Relaxed structures from a DFT study of a vacancy of Mo in free-standing monolayer MoS2 (2H) under 4% biaxial tension

They can include metastable forms and reference structures, such as a clean host or a free molecule. Learned potentials proposed many of the starting structures, and made any amorphous part.

A slab (Mo35S72), relaxed in r2SCAN+rVV10:
107
Lattice="19.7951 0 0 -9.8976 17.1431 0 0 0 19" pbc="T T F"
S 3.249 1.899 8.007
S 6.596 1.904 7.991
S 9.894 1.909 7.983
S 13.2 1.913 7.974
S 16.526 1.864 8.005
S -0.064 2.126 7.968
S 1.651 4.829 7.982
S 4.955 4.754 7.976
S 8.25 4.76 7.982
S 11.547 4.764 7.982
S 14.847 4.76 7.99
S -1.677 4.879 7.983
S -3.305 7.638 7.983
S 3.306 7.646 7.971
S 6.604 7.618 7.983
S 9.894 7.617 7.982
S 13.193 7.614 7.982
S -0.002 7.663 7.972
S -4.93 10.456 7.971
S -1.643 10.478 7.976
S 1.644 10.481 7.977
S 4.934 10.461 7.984
S 8.249 10.478 7.991
S 11.537 10.474 7.975
S -6.542 13.298 7.982
S -3.261 13.313 7.972
S -0.003 13.325 7.976
S 3.261 13.309 7.972
S 6.51 13.251 7.984
S 9.917 13.38 8.008
S 8.089 16.024 7.97
S -8.028 16.139 7.974
S -4.835 16.155 7.985
S -1.631 16.185 7.984
S 1.621 16.182 7.971
S 4.888 16.157 7.981
Mo -1.611 2.969 9.443
Mo 8.132 14.263 9.446
Mo -6.521 17.054 9.446
Mo 6.644 -0.001 9.517
Mo 9.897 -0.002 9.5
Mo 13.151 -0.002 9.483
Mo 4.937 2.85 9.501
Mo 14.858 2.85 9.499
Mo 8.247 2.859 9.504
Mo 11.548 2.859 9.496
Mo 6.6 5.712 9.497
Mo 9.897 5.714 9.5
Mo 13.195 5.712 9.503
Mo -3.322 5.754 9.516
Mo -0.001 5.79 9.5
Mo 3.321 5.754 9.485
Mo -4.949 8.572 9.5
Mo -1.65 8.591 9.503
Mo 1.649 8.59 9.498
Mo 4.947 8.571 9.501
Mo 8.25 8.57 9.504
Mo 11.544 8.57 9.497
Mo -6.576 11.389 9.484
Mo -3.283 11.419 9.497
Mo -0.001 11.428 9.5
Mo 3.281 11.418 9.503
Mo 6.574 11.388 9.517
Mo 9.897 11.442 9.501
Mo -4.883 14.247 9.501
Mo 4.881 14.246 9.5
Mo -1.633 14.275 9.504
Mo 1.632 14.275 9.497
Mo 1.612 2.967 9.555
Mo -8.134 14.263 9.557
Mo 6.522 17.053 9.554
S 3.268 1.864 10.994
S 6.595 1.913 11.026
S 9.901 1.909 11.018
S 13.199 1.904 11.009
S 16.546 1.898 10.991
S 0.064 2.122 11.027
S -1.653 4.83 11.018
S 4.947 4.759 11.01
S 8.248 4.764 11.019
S 11.545 4.76 11.018
S 14.84 4.754 11.025
S 1.676 4.878 11.016
S -3.307 7.646 11.029
S 3.304 7.637 11.017
S 6.601 7.613 11.018
S 9.9 7.617 11.019
S 13.19 7.618 11.017
S 0.001 7.663 11.029
S -4.936 10.461 11.017
S -1.645 10.481 11.024
S 1.641 10.477 11.024
S 4.928 10.455 11.03
S 8.257 10.474 11.026
S 11.546 10.477 11.01
S -6.511 13.251 11.017
S -3.262 13.309 11.029
S 0.002 13.325 11.024
S 3.259 13.312 11.029
S 6.538 13.296 11.018
S 9.876 13.379 10.995
S -8.091 16.024 11.031
S 8.023 16.134 11.032
S -4.889 16.158 11.02
S -1.622 16.183 11.03
S 1.63 16.185 11.016
S 4.834 16.155 11.016

A slab (Mo35S72, charge +1, net moment 1 μB), relaxed in r2SCAN+rVV10:
107
Lattice="19.7951 0 0 -9.8976 17.1431 0 0 0 19" pbc="T T F"
S 6.653 1.913 7.987
S 9.914 1.908 7.982
S 13.182 1.903 7.978
S 16.462 1.879 7.99
S 3.397 1.96 7.964
S -1.678 4.848 7.954
S 1.692 4.831 7.965
S 4.984 4.805 7.987
S 8.269 4.774 7.982
S 11.553 4.767 7.982
S 14.837 4.77 7.986
S -3.309 7.646 7.974
S 0 7.633 7.988
S 6.61 7.633 7.981
S 9.905 7.621 7.981
S 13.196 7.619 7.98
S 3.307 7.653 7.973
S -4.931 10.456 7.974
S -1.654 10.475 7.977
S 1.632 10.473 7.978
S 4.922 10.46 7.975
S 8.24 10.464 7.979
S 11.55 10.464 7.987
S -6.539 13.266 7.953
S -3.289 13.327 7.989
S -0.012 13.32 7.978
S 3.25 13.305 7.972
S 6.511 13.263 7.979
S 9.861 13.317 7.992
S 4.843 16.148 7.981
S 8.016 16.056 7.968
S -4.868 16.192 7.966
S -1.617 16.18 7.974
S 1.622 16.175 7.976
S -0.002 1.761 8.465
S -8.379 16.261 8.47
Mo 3.518 0.08 9.499
Mo 5.007 2.89 9.499
Mo 8.282 2.869 9.499
Mo 11.552 2.861 9.499
Mo 14.824 2.851 9.498
Mo 1.828 3.005 9.498
Mo 18.003 3.038 9.497
Mo 0.009 5.728 9.498
Mo 6.626 5.738 9.499
Mo 9.91 5.721 9.499
Mo 13.195 5.721 9.499
Mo -3.318 5.764 9.499
Mo 3.326 5.776 9.499
Mo -4.948 8.572 9.499
Mo -1.657 8.582 9.499
Mo 1.652 8.585 9.499
Mo 4.946 8.576 9.499
Mo 8.255 8.573 9.499
Mo 11.551 8.566 9.499
Mo -6.564 11.39 9.5
Mo -3.295 11.417 9.499
Mo -0.012 11.421 9.499
Mo 3.272 11.414 9.499
Mo 6.56 11.382 9.499
Mo 9.883 11.409 9.5
Mo 11.635 14.071 9.5
Mo 4.872 14.24 9.499
Mo 8.118 14.232 9.501
Mo -4.935 14.284 9.5
Mo -1.638 14.282 9.499
Mo 1.623 14.269 9.499
Mo -3.233 17.134 9.499
Mo 0.003 17.137 9.499
Mo 3.239 17.134 9.499
Mo 6.488 17.056 9.497
S -0.003 1.758 10.525
S -8.38 16.262 10.527
S 6.653 1.914 11.011
S 9.915 1.908 11.016
S 13.183 1.904 11.02
S 16.463 1.878 11.005
S 3.396 1.961 11.034
S -1.678 4.847 11.042
S 1.692 4.831 11.032
S 4.984 4.805 11.011
S 8.269 4.774 11.016
S 11.553 4.767 11.016
S 14.837 4.77 11.011
S -3.309 7.645 11.024
S 0 7.632 11.009
S 6.61 7.632 11.017
S 9.905 7.621 11.017
S 13.196 7.619 11.018
S 3.307 7.652 11.025
S -4.931 10.455 11.025
S -1.654 10.474 11.021
S 1.632 10.473 11.02
S 4.922 10.46 11.022
S 8.24 10.464 11.019
S 11.551 10.463 11.012
S -6.538 13.266 11.047
S -3.289 13.327 11.01
S -0.012 13.32 11.021
S 3.251 13.305 11.026
S 6.509 13.262 11.02
S 9.86 13.316 11.008
S 4.845 16.149 11.016
S 8.017 16.055 11.03
S -4.868 16.192 11.033
S -1.617 16.18 11.025
S 1.622 16.175 11.023

A slab (Mo35S72, charge +1, net moment 1 μB), relaxed in r2SCAN+rVV10:
107
Lattice="19.7951 0 0 -9.8976 17.1431 0 0 0 19" pbc="T T F"
S 6.649 1.909 7.986
S 9.897 1.905 7.98
S 13.146 1.91 7.983
S 3.409 1.967 7.961
S 16.39 1.967 7.958
S -1.692 4.843 7.963
S 1.694 4.84 7.964
S 4.978 4.803 7.986
S 8.258 4.767 7.981
S 11.537 4.768 7.98
S 14.817 4.803 7.983
S 0.001 7.63 7.99
S 6.599 7.618 7.979
S 9.898 7.607 7.98
S 13.197 7.619 7.979
S -3.304 7.655 7.971
S 3.304 7.653 7.972
S 8.227 10.43 7.983
S 11.569 10.43 7.984
S -4.92 10.455 7.971
S -1.643 10.48 7.979
S 1.643 10.479 7.978
S 4.921 10.454 7.97
S 9.899 13.209 7.957
S -6.551 13.256 7.963
S -3.29 13.328 7.991
S -0.001 13.326 7.978
S 3.288 13.327 7.986
S 6.552 13.255 7.959
S -4.859 16.189 7.964
S -1.617 16.177 7.972
S 1.616 16.177 7.97
S 4.857 16.189 7.96
S 0 1.816 8.469
S -8.325 16.236 8.469
S 8.327 16.235 8.47
Mo 3.54 0.091 9.502
Mo 16.254 0.089 9.496
Mo 5.011 2.893 9.502
Mo 8.271 2.865 9.5
Mo 11.525 2.865 9.499
Mo 14.785 2.892 9.497
Mo 1.85 3.02 9.502
Mo 17.948 3.023 9.499
Mo 0.001 5.727 9.501
Mo 6.617 5.729 9.5
Mo 9.898 5.714 9.499
Mo 13.179 5.729 9.498
Mo -3.323 5.782 9.499
Mo 3.322 5.782 9.501
Mo 8.244 8.548 9.499
Mo 11.551 8.548 9.499
Mo -4.942 8.576 9.499
Mo -1.653 8.587 9.5
Mo 1.654 8.587 9.5
Mo 4.942 8.575 9.499
Mo -6.551 11.375 9.499
Mo -3.288 11.417 9.5
Mo 0 11.429 9.499
Mo 3.288 11.417 9.497
Mo 6.552 11.375 9.497
Mo 9.898 11.357 9.498
Mo 8.206 14.031 9.496
Mo 11.59 14.032 9.499
Mo -4.938 14.28 9.502
Mo -1.634 14.282 9.5
Mo 1.634 14.281 9.497
Mo 4.938 14.279 9.495
Mo -3.229 17.128 9.501
Mo 0 17.135 9.499
Mo 3.229 17.13 9.497
S 0 1.814 10.528
S -8.328 16.236 10.528
S 8.322 16.234 10.53
S 6.65 1.909 11.016
S 9.898 1.905 11.019
S 13.147 1.909 11.013
S 3.408 1.967 11.043
S 16.389 1.965 11.037
S -1.694 4.842 11.036
S 1.694 4.841 11.038
S 4.979 4.804 11.016
S 8.259 4.768 11.019
S 11.538 4.768 11.018
S 14.817 4.802 11.013
S 0.001 7.631 11.01
S 6.599 7.619 11.019
S 9.898 7.608 11.018
S 13.196 7.619 11.018
S -3.304 7.654 11.027
S 3.304 7.655 11.028
S 8.227 10.43 11.013
S 11.568 10.43 11.013
S -4.921 10.454 11.028
S -1.642 10.48 11.02
S 1.644 10.481 11.019
S 4.921 10.455 11.026
S 9.897 13.208 11.038
S -6.552 13.255 11.037
S -3.288 13.327 11.011
S 0.001 13.326 11.02
S 3.29 13.328 11.007
S 6.552 13.256 11.033
S -4.858 16.189 11.039
S -1.616 16.177 11.029
S 1.617 16.177 11.026
S 4.858 16.188 11.033

A slab (Mo35S72, charge +1, net moment 1 μB), relaxed in r2SCAN+rVV10:
107
Lattice="19.7951 0 0 -9.8976 17.1431 0 0 0 19" pbc="T T F"
S 6.653 1.912 7.985
S 9.903 1.907 7.979
S 13.161 1.908 7.979
S 16.43 1.91 7.985
S 3.41 1.969 7.955
S -1.683 4.848 7.961
S 1.698 4.827 7.961
S 4.983 4.805 7.985
S 8.263 4.771 7.979
S 11.542 4.766 7.981
S 14.822 4.781 7.985
S -3.309 7.647 7.975
S 0.002 7.629 7.989
S 3.305 7.649 7.97
S 6.602 7.623 7.979
S 9.898 7.613 7.981
S 13.192 7.617 7.979
S 8.231 10.443 7.979
S 11.552 10.447 7.985
S -4.929 10.454 7.974
S -1.65 10.476 7.978
S 1.636 10.473 7.977
S 4.92 10.452 7.975
S -6.54 13.261 7.959
S -3.289 13.33 7.988
S -0.009 13.322 7.977
S 3.259 13.31 7.977
S 6.515 13.254 7.968
S 9.87 13.273 7.982
S -4.867 16.199 7.961
S -1.62 16.18 7.97
S 1.617 16.178 7.975
S 4.842 16.159 7.969
S 8.126 16.112 8.139
S -0.004 1.779 8.472
S -8.357 16.251 8.468
Mo 3.522 0.101 9.499
Mo 5.015 2.896 9.5
Mo 8.276 2.869 9.501
Mo 11.536 2.86 9.501
Mo 14.802 2.866 9.501
Mo 1.848 2.999 9.5
Mo 17.985 3.04 9.501
Mo 0.01 5.723 9.501
Mo 6.623 5.732 9.501
Mo 9.901 5.717 9.501
Mo 13.184 5.723 9.501
Mo -3.327 5.766 9.501
Mo 3.321 5.776 9.501
Mo -4.949 8.572 9.501
Mo -1.656 8.582 9.501
Mo 1.654 8.582 9.501
Mo 4.943 8.571 9.501
Mo 8.245 8.56 9.501
Mo 11.548 8.557 9.501
Mo -6.566 11.38 9.5
Mo -3.293 11.417 9.501
Mo -0.008 11.424 9.501
Mo 3.277 11.413 9.501
Mo 6.56 11.374 9.501
Mo 9.882 11.386 9.5
Mo 8.13 14.146 9.499
Mo 11.624 14.055 9.499
Mo -4.935 14.289 9.5
Mo -1.637 14.284 9.501
Mo 1.626 14.274 9.501
Mo 4.892 14.252 9.5
Mo -3.234 17.131 9.5
Mo -0.002 17.138 9.501
Mo 3.235 17.138 9.5
Mo 6.418 17.112 9.502
S -0.004 1.78 10.53
S -8.36 16.252 10.525
S 8.127 16.116 10.856
S 6.653 1.912 11.016
S 9.903 1.906 11.023
S 13.161 1.908 11.023
S 16.431 1.91 11.018
S 3.41 1.968 11.045
S -1.683 4.848 11.041
S 1.698 4.826 11.04
S 4.983 4.805 11.016
S 8.263 4.771 11.023
S 11.541 4.766 11.021
S 14.822 4.781 11.018
S -3.309 7.647 11.027
S 0.002 7.629 11.013
S 3.305 7.649 11.031
S 6.603 7.623 11.023
S 9.898 7.613 11.021
S 13.192 7.617 11.022
S 8.232 10.444 11.022
S 11.552 10.447 11.016
S -4.93 10.454 11.027
S -1.65 10.476 11.024
S 1.636 10.473 11.024
S 4.92 10.453 11.027
S -6.541 13.262 11.041
S -3.29 13.33 11.013
S -0.009 13.323 11.024
S 3.26 13.31 11.024
S 6.516 13.255 11.032
S 9.87 13.274 11.016
S -4.868 16.199 11.039
S -1.62 16.181 11.031
S 1.617 16.178 11.026
S 4.841 16.158 11.032

A slab (Mo35S72, charge +1, net moment 3 μB), relaxed in r2SCAN+rVV10:
107
Lattice="19.7951 0 0 -9.8976 17.1431 0 0 0 19" pbc="T T F"
S -1.675 4.854 7.948
S -6.533 13.267 7.95
S 6.653 1.915 7.989
S 9.915 1.909 7.984
S 13.184 1.905 7.98
S 16.469 1.877 7.992
S 3.397 1.962 7.965
S 1.692 4.829 7.966
S 4.984 4.805 7.989
S 8.27 4.775 7.984
S 11.554 4.768 7.983
S 14.839 4.77 7.987
S -3.308 7.646 7.975
S 0.001 7.633 7.989
S 6.61 7.633 7.983
S 9.906 7.623 7.984
S 13.197 7.62 7.982
S 3.307 7.652 7.975
S -4.93 10.457 7.975
S -1.653 10.475 7.978
S 1.632 10.474 7.979
S 4.922 10.46 7.977
S 8.242 10.467 7.981
S 11.55 10.468 7.988
S -3.288 13.329 7.99
S -0.012 13.321 7.979
S 3.249 13.305 7.974
S 6.509 13.263 7.982
S 9.859 13.326 7.995
S 4.841 16.149 7.981
S 8.004 16.052 7.961
S -4.87 16.195 7.967
S -1.618 16.182 7.975
S 1.621 16.177 7.978
S -0.007 1.757 8.469
S -8.381 16.26 8.472
Mo 3.514 0.083 9.501
Mo 5.007 2.892 9.501
Mo 8.283 2.87 9.501
Mo 11.553 2.863 9.5
Mo 14.826 2.853 9.5
Mo 1.829 3.003 9.5
Mo 18.011 3.053 9.498
Mo 0.007 5.728 9.5
Mo 6.626 5.739 9.5
Mo 9.91 5.722 9.5
Mo 13.197 5.721 9.5
Mo -3.314 5.765 9.5
Mo 3.324 5.775 9.5
Mo -4.947 8.573 9.5
Mo -1.657 8.583 9.5
Mo 1.653 8.585 9.5
Mo 4.945 8.577 9.5
Mo 8.255 8.575 9.5
Mo 11.553 8.57 9.5
Mo -6.563 11.392 9.501
Mo -3.294 11.418 9.501
Mo -0.012 11.422 9.5
Mo 3.272 11.414 9.5
Mo 6.561 11.382 9.5
Mo 9.883 11.414 9.501
Mo 11.648 14.073 9.501
Mo 4.87 14.241 9.5
Mo 8.114 14.233 9.503
Mo -4.934 14.287 9.501
Mo -1.637 14.283 9.501
Mo 1.623 14.27 9.501
Mo -3.235 17.135 9.501
Mo 0.002 17.139 9.501
Mo 3.24 17.135 9.501
Mo 6.485 17.054 9.498
S -0.007 1.755 10.527
S -8.38 16.26 10.53
S 6.653 1.915 11.012
S 9.915 1.909 11.018
S 13.185 1.906 11.02
S 16.47 1.877 11.005
S 3.396 1.962 11.036
S 1.692 4.829 11.034
S 4.984 4.805 11.012
S 8.27 4.775 11.017
S 11.554 4.768 11.017
S 14.84 4.77 11.012
S -3.308 7.646 11.025
S 0.001 7.632 11.011
S 6.61 7.633 11.017
S 9.906 7.623 11.017
S 13.197 7.62 11.019
S 3.307 7.652 11.026
S -4.93 10.456 11.026
S -1.653 10.475 11.023
S 1.632 10.473 11.022
S 4.922 10.46 11.023
S 8.242 10.467 11.02
S 11.55 10.467 11.013
S -3.288 13.329 11.011
S -0.012 13.321 11.022
S 3.249 13.305 11.027
S 6.508 13.262 11.02
S 9.86 13.325 11.008
S 8.005 16.05 11.04
S 4.843 16.15 11.019
S -4.87 16.195 11.035
S -1.618 16.182 11.026
S 1.621 16.177 11.024
S -1.675 4.852 11.05
S -6.533 13.267 11.052

A slab (Mo35S72, charge +1, net moment 5 μB), relaxed in r2SCAN+rVV10:
107
Lattice="19.7951 0 0 -9.8976 17.1431 0 0 0 19" pbc="T T F"
S 3.353 1.934 7.998
S 6.638 1.91 7.984
S 9.9 1.906 7.981
S 13.16 1.909 7.982
S 16.435 1.911 7.995
S 4.975 4.791 7.984
S 8.257 4.765 7.983
S 11.538 4.764 7.983
S 14.82 4.781 7.986
S -1.687 4.877 7.955
S 1.679 4.893 7.952
S 6.602 7.618 7.98
S 9.896 7.607 7.983
S 13.19 7.613 7.98
S -3.313 7.652 7.976
S -0.003 7.664 7.985
S 3.312 7.661 7.975
S -4.926 10.445 7.976
S 8.235 10.439 7.981
S 11.553 10.44 7.986
S -1.642 10.479 7.976
S 1.642 10.481 7.977
S 4.926 10.455 7.976
S -6.515 13.24 7.954
S -3.26 13.305 7.985
S 0.002 13.322 7.977
S 3.26 13.309 7.978
S 6.51 13.253 7.966
S 9.874 13.274 7.993
S -4.818 16.148 7.951
S -1.605 16.178 7.975
S 1.622 16.179 7.977
S 4.837 16.152 7.967
S 8.132 16.122 8.149
S -0.012 1.8 8.471
S -8.338 16.226 8.461
Mo 4.996 2.882 9.5
Mo 8.267 2.861 9.503
Mo 11.532 2.861 9.503
Mo 14.798 2.869 9.502
Mo 1.775 3.1 9.499
Mo 17.992 3.074 9.501
Mo 6.613 5.726 9.502
Mo 9.897 5.712 9.503
Mo 13.181 5.721 9.503
Mo -3.329 5.773 9.502
Mo -0.005 5.773 9.501
Mo 3.327 5.783 9.501
Mo -1.658 8.595 9.502
Mo 1.655 8.596 9.502
Mo 4.951 8.576 9.503
Mo 8.245 8.553 9.503
Mo 11.547 8.551 9.502
Mo 14.842 8.567 9.502
Mo -6.561 11.371 9.501
Mo -3.281 11.407 9.502
Mo -0.001 11.426 9.503
Mo 3.282 11.415 9.503
Mo 6.564 11.376 9.502
Mo 9.885 11.378 9.501
Mo 11.659 14.042 9.499
Mo 8.116 14.138 9.5
Mo -4.899 14.25 9.501
Mo 4.887 14.248 9.502
Mo -1.624 14.275 9.503
Mo 1.631 14.275 9.503
Mo -6.324 17.126 9.498
Mo -3.225 17.13 9.501
Mo 0.007 17.14 9.503
Mo 3.238 17.136 9.503
Mo 6.406 17.099 9.501
S -0.011 1.804 10.534
S -8.345 16.231 10.524
S 8.134 16.122 10.849
S 3.351 1.932 10.999
S 6.636 1.909 11.019
S 9.9 1.906 11.025
S 13.161 1.909 11.024
S 16.437 1.91 11.008
S 4.974 4.79 11.019
S 8.256 4.765 11.022
S 11.538 4.764 11.023
S 14.82 4.781 11.019
S -1.686 4.876 11.048
S 1.679 4.891 11.049
S 6.602 7.617 11.025
S 9.896 7.607 11.023
S 13.19 7.613 11.025
S -3.313 7.652 11.029
S -0.003 7.662 11.019
S 3.312 7.659 11.029
S -4.926 10.445 11.029
S 8.235 10.44 11.023
S 11.552 10.441 11.018
S -1.643 10.478 11.03
S 1.642 10.48 11.028
S 4.927 10.455 11.029
S -6.517 13.242 11.046
S -3.262 13.306 11.019
S 0.001 13.322 11.029
S 3.261 13.309 11.028
S 6.512 13.254 11.037
S 9.874 13.276 11.006
S -4.821 16.149 11.048
S -1.607 16.178 11.029
S 1.622 16.179 11.03
S 4.839 16.152 11.038

A slab (Mo35S72, charge +1, net moment 1 μB), relaxed in HSE06:
107
Lattice="19.6581 0 0 -9.829 17.0244 0 0 0 19" pbc="T T F"
S 6.606 1.897 7.993
S 9.833 1.893 7.986
S 13.066 1.897 7.987
S 16.308 1.892 7.994
S 3.384 1.953 7.969
S 8.204 4.737 7.987
S 11.459 4.733 7.988
S -1.676 4.825 7.962
S 1.685 4.81 7.966
S 4.945 4.772 7.993
S 14.717 4.751 7.991
S -3.287 7.597 7.981
S 0 7.581 7.995
S 3.282 7.601 7.977
S 6.555 7.569 7.986
S 9.828 7.558 7.988
S 13.1 7.564 7.987
S -4.892 10.379 7.981
S -1.637 10.404 7.984
S 1.625 10.402 7.984
S 4.884 10.379 7.981
S 8.174 10.368 7.987
S 11.473 10.372 7.992
S -6.487 13.16 7.961
S -3.263 13.234 7.996
S -0.007 13.23 7.984
S 3.236 13.218 7.985
S 6.462 13.155 7.973
S 9.792 13.179 7.995
S 4.799 16.044 7.972
S -4.819 16.078 7.966
S -1.603 16.066 7.977
S 1.604 16.066 7.981
S 8.054 15.992 8.149
S -0.007 1.775 8.475
S -8.294 16.134 8.475
Mo 3.511 0.08 9.5
Mo 8.217 2.847 9.5
Mo 11.452 2.841 9.5
Mo 4.981 2.875 9.5
Mo 14.693 2.852 9.5
Mo 1.825 2.998 9.5
Mo 17.865 3.034 9.5
Mo -3.305 5.73 9.5
Mo 0.004 5.691 9.5
Mo 3.298 5.743 9.5
Mo 6.574 5.693 9.5
Mo 9.831 5.676 9.5
Mo 13.091 5.684 9.5
Mo -4.915 8.512 9.5
Mo -1.645 8.525 9.5
Mo 1.642 8.526 9.5
Mo 4.909 8.513 9.5
Mo 8.187 8.498 9.5
Mo 11.467 8.496 9.5
Mo -6.517 11.298 9.5
Mo -3.268 11.336 9.5
Mo -0.007 11.345 9.5
Mo 3.254 11.334 9.5
Mo 6.51 11.293 9.5
Mo 9.815 11.301 9.5
Mo 8.06 14.036 9.5
Mo 11.559 13.954 9.5
Mo -4.897 14.182 9.5
Mo -1.622 14.183 9.5
Mo 1.615 14.175 9.5
Mo 4.856 14.153 9.5
Mo -3.205 17.009 9.5
Mo 0 17.019 9.5
Mo 3.21 17.017 9.5
Mo 6.357 16.99 9.5
S -0.007 1.774 10.526
S -8.295 16.134 10.523
S 8.054 15.992 10.852
S 6.606 1.897 11.007
S 9.833 1.893 11.015
S 13.066 1.897 11.013
S 16.308 1.892 11.007
S 3.384 1.953 11.032
S 8.204 4.737 11.014
S 11.459 4.733 11.012
S -1.676 4.826 11.039
S 1.685 4.81 11.034
S 4.945 4.772 11.007
S 14.717 4.751 11.009
S -3.287 7.597 11.019
S 0 7.581 11.005
S 3.282 7.601 11.023
S 6.555 7.569 11.015
S 9.828 7.558 11.012
S 13.1 7.564 11.014
S -4.892 10.379 11.02
S -1.637 10.404 11.017
S 1.625 10.402 11.017
S 4.884 10.379 11.02
S 8.174 10.368 11.013
S 11.473 10.372 11.008
S -6.487 13.16 11.039
S -3.263 13.234 11.005
S -0.007 13.23 11.017
S 3.236 13.218 11.016
S 6.462 13.155 11.028
S 9.792 13.179 11.006
S 4.799 16.044 11.028
S -4.819 16.078 11.034
S -1.603 16.066 11.023
S 1.604 16.066 11.019

A slab (Mo35S72, charge +1, net moment 5 μB), relaxed in HSE06:
107
Lattice="19.6581 0 0 -9.829 17.0244 0 0 0 19" pbc="T T F"
S 1.664 4.889 7.944
S -4.763 16.022 7.942
S 3.305 1.909 8.019
S 6.58 1.892 7.991
S 9.825 1.893 7.984
S 13.064 1.9 7.987
S 16.312 1.902 7.998
S 8.19 4.729 7.988
S 11.45 4.731 7.986
S 4.928 4.754 7.992
S 14.712 4.754 7.991
S -1.683 4.851 7.961
S -3.292 7.605 7.98
S -0.006 7.618 7.99
S 3.289 7.619 7.979
S 6.551 7.563 7.985
S 9.822 7.552 7.987
S 13.094 7.56 7.985
S -4.889 10.372 7.98
S -1.627 10.41 7.979
S 1.635 10.415 7.981
S 4.895 10.389 7.979
S 8.177 10.365 7.987
S 11.473 10.365 7.991
S -6.47 13.142 7.959
S -3.235 13.211 7.989
S 0.008 13.233 7.98
S 3.248 13.225 7.983
S 6.473 13.164 7.971
S 9.802 13.176 7.997
S 4.808 16.05 7.97
S -1.587 16.064 7.978
S 1.615 16.069 7.978
S 8.069 16.009 8.156
S -0.011 1.8 8.481
S -8.273 16.113 8.472
Mo 8.201 2.838 9.499
Mo 11.445 2.842 9.499
Mo 4.952 2.859 9.5
Mo 14.689 2.856 9.5
Mo 1.744 3.127 9.502
Mo 17.864 3.058 9.502
Mo -3.311 5.741 9.5
Mo -0.013 5.742 9.5
Mo 6.558 5.684 9.499
Mo 9.821 5.671 9.499
Mo 13.083 5.683 9.499
Mo 3.296 5.758 9.5
Mo -1.647 8.544 9.499
Mo 1.644 8.546 9.499
Mo 4.916 8.525 9.499
Mo 8.183 8.491 9.499
Mo 11.462 8.49 9.499
Mo 14.738 8.51 9.499
Mo -6.513 11.287 9.499
Mo -3.254 11.327 9.499
Mo 3.264 11.343 9.499
Mo 6.519 11.301 9.5
Mo 9.818 11.294 9.5
Mo 0.004 11.352 9.499
Mo 11.58 13.942 9.499
Mo 8.068 14.037 9.5
Mo -4.863 14.143 9.499
Mo -1.607 14.176 9.498
Mo 1.626 14.181 9.499
Mo 4.866 14.16 9.5
Mo -6.249 16.972 9.499
Mo -3.195 17.001 9.499
Mo 0.011 17.02 9.499
Mo 3.217 17.02 9.499
Mo 6.361 16.994 9.501
S -0.012 1.806 10.531
S -8.274 16.115 10.523
S 8.068 16.008 10.846
S 3.306 1.909 10.982
S 6.581 1.892 11.007
S 9.825 1.893 11.013
S 13.063 1.9 11.012
S 16.31 1.902 11.003
S 8.19 4.729 11.01
S 11.45 4.731 11.011
S 4.929 4.754 11.008
S 14.711 4.755 11.008
S -1.684 4.852 11.041
S -3.292 7.606 11.018
S -0.006 7.619 11.009
S 3.289 7.62 11.02
S 6.551 7.563 11.014
S 9.822 7.551 11.012
S 13.094 7.561 11.013
S -4.889 10.372 11.018
S -1.627 10.411 11.019
S 1.635 10.416 11.017
S 4.894 10.389 11.02
S 8.177 10.364 11.012
S 11.473 10.364 11.008
S -6.47 13.142 11.039
S -3.235 13.211 11.008
S 0.008 13.233 11.017
S 3.247 13.225 11.015
S 6.473 13.163 11.029
S 9.803 13.176 11.003
S 4.806 16.049 11.029
S -1.587 16.064 11.019
S 1.615 16.069 11.019
S 1.664 4.891 11.058
S -4.763 16.021 11.056
